Relaxed structures from a DFT study of these cases:
- the reaction O-H* + HfCl4 → O-HfCl3* + HCl at a full inhibitor layer of bis(dimethylamino)dimethylsilane (bound by SiMe2(NMe2)2 + H* → SiC4H12N* + C2H7N; 2.3 per nm²), less one molecule per cell, on hydroxylated monoclinic ZrO2(-111), with 4.5 bridging OH per nm²
- HfCl4 adsorbed on a full inhibitor layer of bis(dimethylamino)dimethylsilane (bound by SiMe2(NMe2)2 + H* → SiC4H12N* + C2H7N; 2.3 per nm²), less one molecule per cell, on hydroxylated monoclinic ZrO2(-111), with 4.5 bridging OH per nm²
- the reaction O-[C4H12NSi]* + HfCl4 → O-HfCl3* + [C4H12NSi]Cl* at a full inhibitor layer of bis(dimethylamino)dimethylsilane (bound by SiMe2(NMe2)2 + H* → SiC4H12N* + C2H7N; 2.3 per nm²), less one molecule per cell, on hydroxylated monoclinic ZrO2(-111), with 4.5 bridging OH per nm²
- HfCl4 adsorbed on a full inhibitor layer of bis(dimethylamino)dimethylsilane (bound by SiMe2(NMe2)2 + H* → SiC4H12N* + C2H7N; 2.3 per nm²) on hydroxylated monoclinic ZrO2(-111), with 4.5 bridging OH per nm²
- the reaction O-H* + HfCl4 → O-HfCl3* + HCl at a full inhibitor layer of bis(dimethylamino)dimethylsilane (bound by SiMe2(NMe2)2 + H* → SiC4H12N* + C2H7N; 2.3 per nm²) on hydroxylated monoclinic ZrO2(-111), with 4.5 bridging OH per nm²

They can include metastable forms and reference structures, such as a clean host or a free molecule. Learned potentials proposed many of the starting structures, and made any amorphous part.

A slab (C12Cl4H45HfN3O78Si3Zr36), relaxed in r2SCAN+rVV10 with the first 45 atoms held:
182
Lattice="11.9703 0 0 -4.9808 11.1149 0 0 0 30" pbc="T T F"
H 0.136 2.003 6.001
H 6.455 5.707 6.001
H 0.808 9.414 6
H 7.439 2.711 6.131
H 1.79 6.416 6.131
H -3.862 10.115 6.135
O -0.314 2.757 6.399
O 6.005 6.461 6.4
O 0.357 10.167 6.4
O 7.946 3.331 6.665
O 2.297 7.037 6.664
O -3.355 10.739 6.665
O 10.665 0.424 7.316
O 5.014 4.129 7.315
O -0.636 7.834 7.316
O 4.149 0.677 7.63
O 8.146 0.699 7.563
Zr 9.684 2.355 7.648
O -1.501 4.382 7.631
O 2.496 4.404 7.561
Zr 4.033 6.059 7.648
O -3.155 8.109 7.562
O 4.819 8.087 7.63
Zr -1.617 9.764 7.648
Zr 3.741 2.632 8.046
Zr -1.91 6.337 8.046
Zr 4.411 10.042 8.046
Zr 6.226 0.108 8.101
Zr 0.575 3.813 8.1
Zr 6.894 7.518 8.101
O 1.751 2.014 8.175
O 8.07 5.719 8.178
O 2.42 9.424 8.178
Zr 0.501 0.4 8.405
Zr 6.821 4.106 8.405
Zr 1.17 7.811 8.405
O 5.89 2.14 8.743
O 0.24 5.845 8.743
O 6.559 9.55 8.743
O -0.659 2.231 9.026
O 5.661 5.936 9.027
O 0.01 9.641 9.027
O 8.57 3.07 9.241
O 2.919 6.775 9.241
O -2.731 10.48 9.241
O 3.788 2.992 9.989
O -1.861 6.696 9.989
O 4.459 10.402 9.989
O 6.673 0.177 10.312
O 1.024 3.881 10.312
O 7.344 7.587 10.312
O 0.248 0.315 10.539
O 6.567 4.019 10.539
O 0.918 7.724 10.54
Zr 5.556 2.028 10.85
Zr -0.093 5.732 10.851
Zr 6.226 9.437 10.85
O 4.254 0.466 11.098
O -1.396 4.171 11.1
O 4.923 7.877 11.1
Zr -0.269 2.322 11.163
Zr 6.05 6.027 11.161
Zr 0.4 9.732 11.162
Zr 8.618 3.536 11.27
Zr 2.967 7.241 11.271
Zr -2.683 10.947 11.271
O 9.733 1.734 11.388
O 4.082 5.439 11.39
O -1.568 9.144 11.388
Zr 8.428 0.161 11.575
Zr 2.777 3.865 11.577
Zr -2.872 7.57 11.575
O 1.803 1.849 11.898
O 8.125 5.553 11.895
O 2.474 9.26 11.895
O 7.296 1.985 12.076
O 1.646 5.688 12.08
O -4.004 9.395 12.077
O 4.586 2.998 12.427
O -1.061 6.702 12.428
O 5.258 10.41 12.427
O -0.236 2.691 13.19
O 6.086 6.399 13.184
O 0.435 10.101 13.187
O 8.904 3.611 13.5
O 3.253 7.321 13.5
O -2.397 11.024 13.501
O 8.102 0.026 13.67
O 2.451 3.727 13.675
O -3.198 7.433 13.67
Zr 1.501 1.744 14.049
Zr 7.822 5.45 14.042
Zr 2.171 9.156 14.043
Zr 7.703 1.994 14.362
Zr 4.57 3.276 14.385
Zr 2.055 5.697 14.367
Zr -1.077 6.982 14.384
Zr -3.597 9.402 14.361
Zr 5.242 10.69 14.383
O 5.701 1.442 14.49
O 0.055 5.147 14.502
O 6.372 8.854 14.487
O 0.282 0.144 14.571
O 6.6 3.85 14.558
O 0.953 7.554 14.567
Zr 5.027 7.279 14.748
O 9.813 1.598 14.835
Zr -1.294 3.569 14.755
O 4.165 5.305 14.819
O -1.485 9.007 14.825
Zr -0.624 10.979 14.754
O 3.305 1.748 15.12
O -2.344 5.454 15.109
O 3.977 9.165 15.111
O 0.49 2.73 15.73
O 6.812 6.438 15.721
O 1.165 10.146 15.722
H 1.017 3.45 16.121
H 7.338 7.16 16.11
H 1.688 10.87 16.111
O 7.69 1.569 16.396
O 2.063 5.261 16.404
O -3.603 8.957 16.389
H 5.501 4.404 16.785
H -0.177 8.069 16.829
H 11.103 0.69 16.878
H 1.486 0.512 17.003
H 4.239 3.155 17.034
H 7.777 4.229 16.982
H -1.455 6.832 17.034
H 2.124 7.898 16.958
H 4.839 10.575 17.078
N 9.688 3.332 17.231
N 4.051 7.037 17.209
N -1.594 10.705 17.233
H 9.074 5.36 17.345
H 3.398 9.05 17.338
H 2.795 1.62 17.397
C 4.649 4.107 17.4
Si 3.297 5.409 17.442
C -1.046 7.775 17.422
Si -2.385 9.092 17.449
C 10.229 0.402 17.467
Si 8.896 1.723 17.466
C 2.394 0.629 17.596
C 8.685 4.369 17.57
C 3.025 8.051 17.551
H 5.705 8.218 17.817
H 5.036 0.729 17.927
H -0.619 4.482 17.869
H 0.309 10.095 17.943
H -0.393 2.735 17.99
H 5.946 6.474 17.977
C -1.116 3.538 18.117
C 5.216 7.274 18.086
C -0.425 10.878 18.122
H 5.025 3.885 18.403
H -0.698 7.541 18.433
H 10.569 0.173 18.482
H 8.425 4.324 18.634
H 2.761 7.99 18.615
H 2.131 0.561 18.66
H 4.912 7.345 19.139
C 8.096 1.694 19.165
H 7.207 2.329 19.189
H -1.423 3.59 19.171
C 2.575 5.34 19.173
C -3.157 9.015 19.155
H -4.037 9.655 19.236
H -0.724 10.864 19.178
H 1.676 5.951 19.276
H -3.487 7.986 19.332
H 7.771 0.671 19.381
H 2.296 4.306 19.399
H 3.289 5.66 19.939
H 8.766 2 19.974
H -2.465 9.273 19.961
Cl 4.145 2.197 20.804
Cl 6.502 5.159 20.793
Hf 5.188 3.789 22.099
Cl 3.606 5.052 23.192
Cl 6.521 2.737 23.65

A slab (C12Cl4H45HfN3O78Si3Zr36), relaxed in r2SCAN+rVV10 with the first 45 atoms held:
182
Lattice="11.9703 0 0 -4.9808 11.1149 0 0 0 30" pbc="T T F"
H 0.136 2.003 6.001
H 6.455 5.707 6.001
H 0.808 9.414 6
H 7.439 2.711 6.131
H 1.79 6.416 6.131
H -3.862 10.115 6.135
O -0.314 2.757 6.399
O 6.005 6.461 6.4
O 0.357 10.167 6.4
O 7.946 3.331 6.665
O 2.297 7.037 6.664
O -3.355 10.739 6.665
O 10.665 0.424 7.316
O 5.014 4.129 7.315
O -0.636 7.834 7.316
O 4.149 0.677 7.63
O 8.146 0.699 7.563
Zr 9.684 2.355 7.648
O -1.501 4.382 7.631
O 2.496 4.404 7.561
Zr 4.033 6.059 7.648
O -3.155 8.109 7.562
O 4.819 8.087 7.63
Zr -1.617 9.764 7.648
Zr 3.741 2.632 8.046
Zr -1.91 6.337 8.046
Zr 4.411 10.042 8.046
Zr 6.226 0.108 8.101
Zr 0.575 3.813 8.1
Zr 6.894 7.518 8.101
O 1.751 2.014 8.175
O 8.07 5.719 8.178
O 2.42 9.424 8.178
Zr 0.501 0.4 8.405
Zr 6.821 4.106 8.405
Zr 1.17 7.811 8.405
O 5.89 2.14 8.743
O 0.24 5.845 8.743
O 6.559 9.55 8.743
O -0.659 2.231 9.026
O 5.661 5.936 9.027
O 0.01 9.641 9.027
O 8.57 3.07 9.241
O 2.919 6.775 9.241
O -2.731 10.48 9.241
O 3.789 2.992 9.988
O -1.862 6.697 9.989
O 4.459 10.401 9.989
O 6.674 0.177 10.312
O 1.023 3.882 10.311
O 7.344 7.586 10.312
O 0.249 0.314 10.539
O 6.568 4.02 10.539
O 0.917 7.724 10.539
Zr -0.095 5.733 10.85
Zr 5.556 2.028 10.85
Zr 6.227 9.437 10.85
O 4.253 0.467 11.097
O -1.397 4.172 11.098
O 4.924 7.876 11.1
Zr -0.269 2.323 11.162
Zr 6.051 6.027 11.163
Zr 0.4 9.732 11.162
Zr 8.617 3.537 11.271
Zr 2.967 7.241 11.271
Zr -2.683 10.946 11.271
O 9.733 1.734 11.388
O 4.083 5.439 11.387
O -1.568 9.144 11.388
Zr 8.429 0.16 11.575
Zr 2.778 3.866 11.575
Zr -2.873 7.569 11.578
O 1.805 1.85 11.895
O 8.122 5.554 11.898
O 2.474 9.258 11.895
O 7.297 1.985 12.077
O 1.646 5.689 12.076
O -4.003 9.393 12.079
O 4.589 3 12.426
O -1.065 6.702 12.427
O 5.259 10.408 12.427
O -0.235 2.691 13.187
O 6.083 6.395 13.19
O 0.436 10.104 13.185
O 8.903 3.614 13.501
O 3.254 7.315 13.5
O -2.397 11.025 13.5
O 8.104 0.024 13.669
O 2.454 3.731 13.67
O -3.199 7.432 13.674
Zr 1.502 1.746 14.043
Zr 7.821 5.449 14.049
Zr 2.171 9.155 14.042
Zr 7.704 1.992 14.362
Zr 4.572 3.279 14.383
Zr 2.053 5.698 14.362
Zr -1.081 6.981 14.385
Zr -3.595 9.402 14.368
Zr 5.242 10.687 14.383
O 5.702 1.444 14.488
O 0.05 5.147 14.488
O 6.374 8.852 14.499
O 0.284 0.144 14.564
O 6.602 3.849 14.57
O 0.949 7.555 14.556
O 9.817 1.598 14.822
Zr -1.294 3.569 14.755
O 4.163 5.302 14.837
Zr 5.026 7.274 14.754
O -1.484 9.01 14.817
Zr -0.623 10.982 14.751
O 3.307 1.755 15.113
O -2.346 5.453 15.119
O 3.976 9.16 15.106
O 0.498 2.736 15.721
O 6.811 6.436 15.729
O 1.164 10.144 15.72
H 1.02 3.459 16.111
H 7.338 7.156 16.12
H 1.689 10.866 16.11
O 7.7 1.547 16.389
O 2.037 5.279 16.396
O -3.588 8.966 16.401
H 11.128 0.658 16.827
H -0.156 8.101 16.792
H 5.449 4.4 16.895
H 1.464 0.496 16.967
H 7.812 4.221 17
H 2.128 7.946 16.981
H 4.868 10.536 17.03
H 4.164 3.173 17.094
H -1.416 6.851 17.053
N 9.712 3.296 17.23
N 4.038 7.045 17.228
N -1.596 10.735 17.217
H 2.747 1.638 17.349
H 3.429 9.075 17.339
C 10.258 0.364 17.419
Si 8.92 1.682 17.447
H 9.122 5.326 17.401
C -1.008 7.807 17.41
Si -2.359 9.11 17.449
C 4.572 4.115 17.482
Si 3.242 5.439 17.465
C 2.367 0.641 17.561
C 8.719 4.334 17.595
C 3.038 8.085 17.566
H 5.04 0.791 17.844
H -0.355 2.683 17.939
H -0.608 4.433 17.924
H 5.706 8.194 17.858
H 5.93 6.446 17.982
H 0.301 10.16 17.975
C -1.088 3.467 18.119
C 5.208 7.251 18.11
C -0.429 10.958 18.098
H 10.606 0.128 18.429
H -0.631 7.599 18.415
H 4.907 3.892 18.5
H 2.101 0.581 18.624
H 2.78 8.043 18.631
H 8.454 4.262 18.658
C 8.15 1.606 19.153
H 7.271 2.249 19.235
H -1.388 3.453 19.175
C 2.431 5.432 19.161
H 1.536 6.061 19.151
H 4.905 7.306 19.165
C -3.1 9.033 19.169
H -0.732 11.011 19.153
H 7.816 0.578 19.329
H -3.972 9.681 19.276
H 2.115 4.413 19.403
H -3.432 8.006 19.353
H 8.842 1.861 19.96
H 3.091 5.77 19.964
H -2.383 9.285 19.956
Cl -1.477 5.892 20.786
Cl 0.966 8.777 20.812
Hf 0.033 7.076 22.058
Cl 1.66 5.682 22.897
Cl -1.1 8.023 23.82

A slab (C12Cl4H45HfN3O78Si3Zr36), relaxed in r2SCAN+rVV10 with the first 45 atoms held:
182
Lattice="11.9703 0 0 -4.9808 11.1149 0 0 0 30" pbc="T T F"
H 0.136 2.003 6.001
H 6.455 5.707 6.001
H 0.808 9.414 6
H 7.439 2.711 6.131
H 1.79 6.416 6.131
H -3.862 10.115 6.135
O -0.314 2.757 6.399
O 6.005 6.461 6.4
O 0.357 10.167 6.4
O 7.946 3.331 6.665
O 2.297 7.037 6.664
O -3.355 10.739 6.665
O 10.665 0.424 7.316
O 5.014 4.129 7.315
O -0.636 7.834 7.316
O 4.149 0.677 7.63
O 8.146 0.699 7.563
Zr 9.684 2.355 7.648
O -1.501 4.382 7.631
O 2.496 4.404 7.561
Zr 4.033 6.059 7.648
O -3.155 8.109 7.562
O 4.819 8.087 7.63
Zr -1.617 9.764 7.648
Zr 3.741 2.632 8.046
Zr -1.91 6.337 8.046
Zr 4.411 10.042 8.046
Zr 6.226 0.108 8.101
Zr 0.575 3.813 8.1
Zr 6.894 7.518 8.101
O 1.751 2.014 8.175
O 8.07 5.719 8.178
O 2.42 9.424 8.178
Zr 0.501 0.4 8.405
Zr 6.821 4.106 8.405
Zr 1.17 7.811 8.405
O 5.89 2.14 8.743
O 0.24 5.845 8.743
O 6.559 9.55 8.743
O -0.659 2.231 9.026
O 5.661 5.936 9.027
O 0.01 9.641 9.027
O 8.57 3.07 9.241
O 2.919 6.775 9.241
O -2.731 10.48 9.241
O 3.79 2.992 9.989
O -1.861 6.697 9.989
O 4.46 10.401 9.989
O 6.674 0.177 10.313
O 1.023 3.882 10.312
O 7.344 7.587 10.313
O 0.248 0.314 10.541
O 6.568 4.019 10.54
O 0.917 7.724 10.54
Zr 5.556 2.028 10.85
Zr -0.094 5.733 10.85
Zr 6.227 9.437 10.851
O 4.253 0.467 11.099
O -1.397 4.171 11.1
O 4.924 7.876 11.101
Zr -0.269 2.323 11.163
Zr 6.051 6.028 11.164
Zr 0.4 9.733 11.162
Zr 8.617 3.536 11.271
Zr 2.967 7.241 11.271
Zr -2.683 10.946 11.271
O 9.733 1.734 11.389
O 4.083 5.439 11.389
O -1.568 9.144 11.389
Zr 8.428 0.16 11.576
Zr 2.777 3.865 11.576
Zr -2.873 7.569 11.578
O 1.805 1.85 11.896
O 8.123 5.554 11.899
O 2.475 9.259 11.896
O 7.297 1.985 12.078
O 1.646 5.689 12.077
O -4.004 9.393 12.08
O 4.588 2.999 12.428
O -1.065 6.7 12.428
O 5.259 10.407 12.428
O -0.234 2.691 13.188
O 6.084 6.395 13.191
O 0.437 10.106 13.185
O 8.903 3.613 13.502
O 3.255 7.315 13.501
O -2.396 11.026 13.501
O 8.104 0.025 13.671
O 2.453 3.732 13.672
O -3.199 7.433 13.676
Zr 1.502 1.746 14.044
Zr 7.821 5.449 14.049
Zr 2.171 9.155 14.042
Zr 7.704 1.993 14.363
Zr 4.572 3.279 14.385
Zr 2.053 5.7 14.363
Zr -1.081 6.981 14.386
Zr -3.595 9.403 14.368
Zr 5.243 10.687 14.385
O 5.702 1.444 14.49
O 0.051 5.148 14.491
O 6.374 8.853 14.501
O 0.284 0.144 14.567
O 6.602 3.849 14.571
O 0.95 7.555 14.557
O 9.816 1.598 14.827
Zr -1.294 3.569 14.756
O 4.163 5.302 14.84
Zr 5.027 7.274 14.756
O -1.484 9.01 14.821
Zr -0.623 10.983 14.752
O 3.307 1.754 15.114
O -2.346 5.453 15.119
O 3.976 9.159 15.109
O 0.498 2.735 15.722
O 6.814 6.436 15.729
O 1.165 10.143 15.721
H 1.021 3.458 16.113
H 7.341 7.156 16.119
H 1.69 10.864 16.112
O 7.699 1.554 16.394
O 2.038 5.285 16.399
O -3.588 8.965 16.403
H 11.129 0.659 16.833
H -0.148 8.101 16.797
H 5.451 4.387 16.891
H 1.464 0.495 16.963
H 7.817 4.23 17.005
H -1.414 6.853 17.029
H 2.142 7.95 16.986
H 4.864 10.542 17.027
H 4.156 3.168 17.078
N 9.716 3.3 17.231
N 4.049 7.041 17.229
N -1.596 10.734 17.215
H 3.447 9.073 17.348
C 10.256 0.366 17.421
H 2.744 1.636 17.357
Si 8.92 1.687 17.45
H 9.131 5.332 17.403
C -1.006 7.803 17.403
Si -2.357 9.107 17.446
C 4.571 4.105 17.474
Si 3.247 5.436 17.464
C 2.365 0.638 17.561
C 8.725 4.341 17.598
C 3.053 8.084 17.571
H 5.041 0.791 17.837
H -0.355 2.682 17.945
H -0.598 4.432 17.918
H 5.72 8.183 17.865
H 5.938 6.435 17.984
H 0.299 10.161 17.977
C -1.084 3.47 18.119
C 5.218 7.241 18.113
C -0.429 10.96 18.096
H 10.599 0.125 18.432
H -0.643 7.577 18.41
H 4.901 3.871 18.491
H 2.095 0.571 18.623
H 2.796 8.039 18.636
H 8.463 4.27 18.662
H -0.734 11.018 19.15
C 8.153 1.613 19.158
H 7.276 2.256 19.242
H -1.384 3.466 19.175
C 2.444 5.426 19.163
H 1.561 6.073 19.166
H 4.914 7.294 19.168
C -3.089 9.027 19.171
H 7.82 0.584 19.336
H -3.976 9.655 19.277
H 2.106 4.41 19.393
H -3.392 7.994 19.369
H 8.849 1.868 19.962
H 3.114 5.737 19.968
H -2.373 9.307 19.95
Cl -1.335 5.899 20.835
Cl 1.02 8.858 20.786
Hf 0.136 7.163 22.075
Cl 1.804 5.844 22.955
Cl -1.028 8.122 23.808

A slab (C12H45N3O78Si3Zr36), relaxed in r2SCAN+rVV10 with the first 45 atoms held:
177
Lattice="11.9703 0 0 -4.9808 11.1149 0 0 0 27.5" pbc="T T F"
H 0.136 2.003 6.001
H 6.455 5.707 6.001
H 0.808 9.414 6
H 7.439 2.711 6.131
H 1.79 6.416 6.131
H -3.862 10.115 6.135
O -0.314 2.757 6.399
O 6.005 6.461 6.4
O 0.357 10.167 6.4
O 7.946 3.331 6.665
O 2.297 7.037 6.664
O -3.355 10.739 6.665
O 10.665 0.424 7.316
O 5.014 4.129 7.315
O -0.636 7.834 7.316
O 4.149 0.677 7.63
O 8.146 0.699 7.563
Zr 9.684 2.355 7.648
O -1.501 4.382 7.631
O 2.496 4.404 7.561
Zr 4.033 6.059 7.648
O -3.155 8.109 7.562
O 4.819 8.087 7.63
Zr -1.617 9.764 7.647
Zr 3.741 2.632 8.046
Zr -1.91 6.337 8.046
Zr 4.411 10.042 8.046
Zr 6.226 0.108 8.101
Zr 0.575 3.813 8.1
Zr 6.894 7.518 8.101
O 1.751 2.014 8.175
O 8.07 5.719 8.178
O 2.42 9.424 8.178
Zr 0.501 0.4 8.405
Zr 6.821 4.106 8.405
Zr 1.17 7.811 8.405
O 5.89 2.14 8.743
O 0.24 5.845 8.743
O 6.559 9.55 8.743
O -0.659 2.231 9.026
O 5.661 5.936 9.027
O 0.01 9.641 9.027
O 8.57 3.07 9.241
O 2.919 6.775 9.241
O -2.731 10.48 9.241
O 3.793 3.005 9.99
O -1.861 6.705 9.989
O 4.471 10.423 9.98
O 6.674 0.18 10.314
O 1.028 3.886 10.309
O 7.347 7.593 10.314
O 0.247 0.316 10.545
O 6.569 4.025 10.54
O 0.913 7.721 10.542
Zr -0.093 5.732 10.846
Zr 6.229 9.438 10.847
Zr 5.554 2.033 10.852
O 4.258 0.466 11.084
O -1.404 4.173 11.068
O 4.917 7.869 11.055
Zr -0.263 2.327 11.168
Zr 6.047 6.036 11.156
Zr 0.394 9.735 11.169
Zr 8.622 3.54 11.264
Zr 2.967 7.239 11.268
Zr -2.681 10.957 11.274
O 9.746 1.729 11.424
O 4.092 5.438 11.405
O -1.571 9.146 11.39
Zr 8.426 0.156 11.562
Zr 2.778 3.865 11.583
Zr -2.876 7.579 11.583
O 1.818 1.862 11.889
O 8.121 5.562 11.895
O 2.469 9.262 11.879
O 7.299 1.992 12.073
O 1.645 5.682 12.086
O -4 9.403 12.085
O 4.579 2.982 12.439
O -1.069 6.694 12.429
O 5.197 10.302 12.422
O -0.194 2.808 13.161
O 6.115 6.487 13.184
O 0.414 10.07 13.207
O 8.913 3.636 13.492
O 3.264 7.312 13.487
O -2.315 11.048 13.488
O 8.108 0.04 13.657
O 2.474 3.729 13.698
O -3.201 7.472 13.688
Zr 1.53 1.754 14.039
Zr 7.837 5.468 14.03
Zr 2.189 9.154 14.018
O 0.211 0.208 14.126
Zr 7.706 2.008 14.34
Zr -3.573 9.499 14.344
Zr 4.57 3.266 14.402
Zr 2.068 5.711 14.381
Zr -1.07 6.999 14.377
Zr 5.244 10.714 14.357
O 5.701 1.448 14.504
O 6.6 3.861 14.516
O 0.068 5.17 14.548
O 0.963 7.568 14.58
Zr -1.28 3.592 14.724
O 6.452 8.909 14.735
O 9.824 1.615 14.799
O 4.182 5.321 14.832
Zr 5.041 7.29 14.753
Zr -0.598 10.955 14.823
O -1.516 8.973 14.913
O -2.342 5.485 15.107
O 3.998 9.147 15.07
O 3.308 1.733 15.195
O 0.471 2.683 15.708
O 6.788 6.361 15.737
O 1.299 10.193 15.671
H 1.822 10.939 16.015
H 0.998 3.38 16.131
H 7.307 7.02 16.21
O -3.449 10.312 16.234
O 7.723 1.585 16.38
O 2.077 5.327 16.421
H 11.177 0.718 16.807
H 5.48 4.394 16.838
H 7.778 4.248 16.935
H 2.212 7.967 16.944
H 4.146 3.209 17.024
H 4.9 10.606 16.975
N 9.696 3.367 17.199
N 4.102 7.063 17.237
H 9.068 5.38 17.343
H -1.201 8.421 17.255
H 0.474 8.984 17.299
H 3.499 9.095 17.345
N -0.962 10.524 17.33
C 10.295 0.424 17.382
Si 8.95 1.737 17.427
C 4.606 4.118 17.433
C 8.674 4.383 17.54
Si 3.296 5.459 17.474
H 2.194 2.046 17.554
C 3.101 8.105 17.558
Si -2.734 10.676 17.62
C -0.525 9.155 17.691
H 4.647 1.38 17.775
H -0.638 4.571 17.799
H 5.914 0.158 17.871
H -0.367 2.835 17.945
H 5.773 8.201 17.863
H 5.969 6.446 18.029
C 4.862 0.358 18.078
C -1.108 3.618 18.069
C 5.261 7.268 18.127
C 1.935 1.274 18.277
H 10.627 0.164 18.392
H 4.947 3.846 18.436
H 0.877 1.371 18.522
H 8.397 4.315 18.6
H 2.811 8.058 18.616
H -3.2 8.435 18.642
H -0.519 9.027 18.78
C -3.287 9.479 18.95
H -1.401 3.678 19.126
H 4.712 0.272 19.163
H 2.5 1.443 19.198
C 8.219 1.657 19.152
H 7.312 2.258 19.244
C 2.543 5.407 19.189
H 4.949 7.348 19.177
H 7.629 9.672 19.168
H 1.679 6.067 19.283
H 7.945 0.62 19.37
H 2.194 4.385 19.372
H 8.923 1.971 19.928
H -2.734 9.602 19.886
H 3.254 5.652 19.983

A slab (C12H45N3O78Si3Zr36), relaxed in r2SCAN+rVV10 with the first 45 atoms held:
177
Lattice="11.9703 0 0 -4.9808 11.1149 0 0 0 27.5" pbc="T T F"
H 0.136 2.003 6.001
H 6.455 5.707 6.001
H 0.808 9.414 6
H 7.439 2.711 6.131
H 1.79 6.416 6.131
H -3.862 10.115 6.135
O -0.314 2.757 6.399
O 6.005 6.461 6.4
O 0.357 10.167 6.4
O 7.946 3.331 6.665
O 2.297 7.037 6.664
O -3.355 10.739 6.665
O 10.665 0.424 7.316
O 5.014 4.129 7.315
O -0.636 7.834 7.316
O 4.149 0.677 7.63
O 8.146 0.699 7.563
Zr 9.684 2.355 7.648
O -1.501 4.382 7.631
O 2.496 4.404 7.561
Zr 4.033 6.059 7.648
O -3.155 8.109 7.562
O 4.819 8.087 7.63
Zr -1.617 9.764 7.647
Zr 3.741 2.632 8.046
Zr -1.91 6.337 8.046
Zr 4.411 10.042 8.046
Zr 6.226 0.108 8.101
Zr 0.575 3.813 8.1
Zr 6.894 7.518 8.101
O 1.751 2.014 8.175
O 8.07 5.719 8.178
O 2.42 9.424 8.178
Zr 0.501 0.4 8.405
Zr 6.821 4.106 8.405
Zr 1.17 7.811 8.405
O 5.89 2.14 8.743
O 0.24 5.845 8.743
O 6.559 9.55 8.743
O -0.659 2.231 9.026
O 5.661 5.936 9.027
O 0.01 9.641 9.027
O 8.57 3.07 9.241
O 2.919 6.775 9.241
O -2.731 10.48 9.241
O 3.789 2.991 9.989
O -1.861 6.697 9.989
O 4.459 10.402 9.989
O 6.674 0.176 10.312
O 1.024 3.881 10.311
O 7.343 7.586 10.312
O 0.248 0.315 10.539
O 6.568 4.019 10.539
O 0.917 7.724 10.539
Zr 5.556 2.027 10.85
Zr -0.095 5.732 10.85
Zr 6.225 9.437 10.85
O 4.254 0.467 11.1
O -1.396 4.172 11.099
O 4.923 7.877 11.1
Zr -0.269 2.323 11.162
Zr 6.051 6.028 11.162
Zr 0.4 9.733 11.162
Zr 8.617 3.536 11.271
Zr 2.966 7.241 11.271
Zr -2.684 10.946 11.271
O 9.733 1.734 11.389
O 4.083 5.439 11.389
O -1.568 9.144 11.389
Zr 8.428 0.16 11.576
Zr 2.778 3.865 11.576
Zr -2.873 7.57 11.576
O 1.804 1.849 11.897
O 8.124 5.554 11.897
O 2.473 9.259 11.897
O 7.296 1.984 12.077
O 1.646 5.689 12.077
O -4.004 9.394 12.077
O 4.588 2.998 12.427
O -1.063 6.702 12.427
O 5.257 10.407 12.427
O -0.234 2.693 13.187
O 6.086 6.398 13.187
O 0.435 10.103 13.187
O 8.904 3.613 13.501
O 3.254 7.318 13.501
O -2.397 11.023 13.501
O 8.103 0.025 13.672
O 2.453 3.73 13.672
O -3.197 7.435 13.672
Zr 1.501 1.745 14.045
Zr 7.821 5.45 14.045
Zr 2.171 9.155 14.045
Zr 7.705 1.993 14.365
Zr 4.572 3.277 14.384
Zr 2.054 5.698 14.364
Zr -1.079 6.982 14.384
Zr -3.596 9.403 14.365
Zr 5.241 10.687 14.384
O 5.702 1.444 14.494
O 0.052 5.149 14.494
O 6.372 8.854 14.494
O 0.283 0.145 14.565
O 6.603 3.85 14.565
O 0.952 7.555 14.565
O 9.817 1.599 14.827
Zr -1.294 3.57 14.752
O 4.167 5.304 14.827
Zr 5.026 7.275 14.753
O -1.484 9.009 14.827
Zr -0.624 10.98 14.753
O 3.305 1.752 15.113
O -2.345 5.457 15.113
O 3.975 9.162 15.113
O 0.493 2.733 15.725
O 6.813 6.437 15.725
O 1.163 10.143 15.725
H 1.019 3.454 16.114
H 7.339 7.159 16.114
H 1.689 10.864 16.114
O 7.703 1.56 16.395
O 2.053 5.264 16.395
O -3.598 8.971 16.395
H 11.129 0.678 16.833
H 5.48 4.384 16.833
H -0.171 8.088 16.833
H 1.472 0.516 16.971
H 7.791 4.221 16.97
H 2.14 7.925 16.967
H 4.205 3.148 17.054
H -1.449 6.853 17.055
H 4.872 10.558 17.057
N 9.701 3.322 17.226
N 4.05 7.026 17.225
N -1.599 10.732 17.226
C 10.263 0.39 17.434
H 2.765 1.642 17.365
C 4.614 4.095 17.433
H 9.084 5.346 17.365
C -1.038 7.8 17.433
H 3.432 9.05 17.366
Si 8.921 1.704 17.453
Si 3.272 5.408 17.452
Si -2.379 9.114 17.453
C 2.373 0.648 17.57
C 8.692 4.352 17.57
C 3.04 8.056 17.568
H 5.046 0.769 17.861
H -0.606 4.475 17.86
H 5.712 8.181 17.86
H -0.379 2.728 17.982
H 5.94 6.434 17.983
H 0.291 10.137 17.983
C -1.103 3.531 18.11
C 5.216 7.236 18.11
C -0.432 10.94 18.11
H 10.617 0.167 18.445
H 4.967 3.871 18.444
H -0.685 7.575 18.444
H 2.101 0.585 18.631
H 8.42 4.29 18.631
H 2.766 7.992 18.629
C 8.155 1.637 19.161
H 7.267 2.268 19.236
H -1.408 3.583 19.164
C 2.506 5.34 19.161
H 1.616 5.969 19.236
H 4.91 7.289 19.163
C -3.145 9.047 19.161
H -4.03 9.682 19.239
H -0.738 10.993 19.164
H -3.468 8.017 19.35
H 7.838 0.607 19.353
H 2.192 4.309 19.354
H 8.846 1.914 19.961
H 3.197 5.62 19.96
H -2.452 9.317 19.962
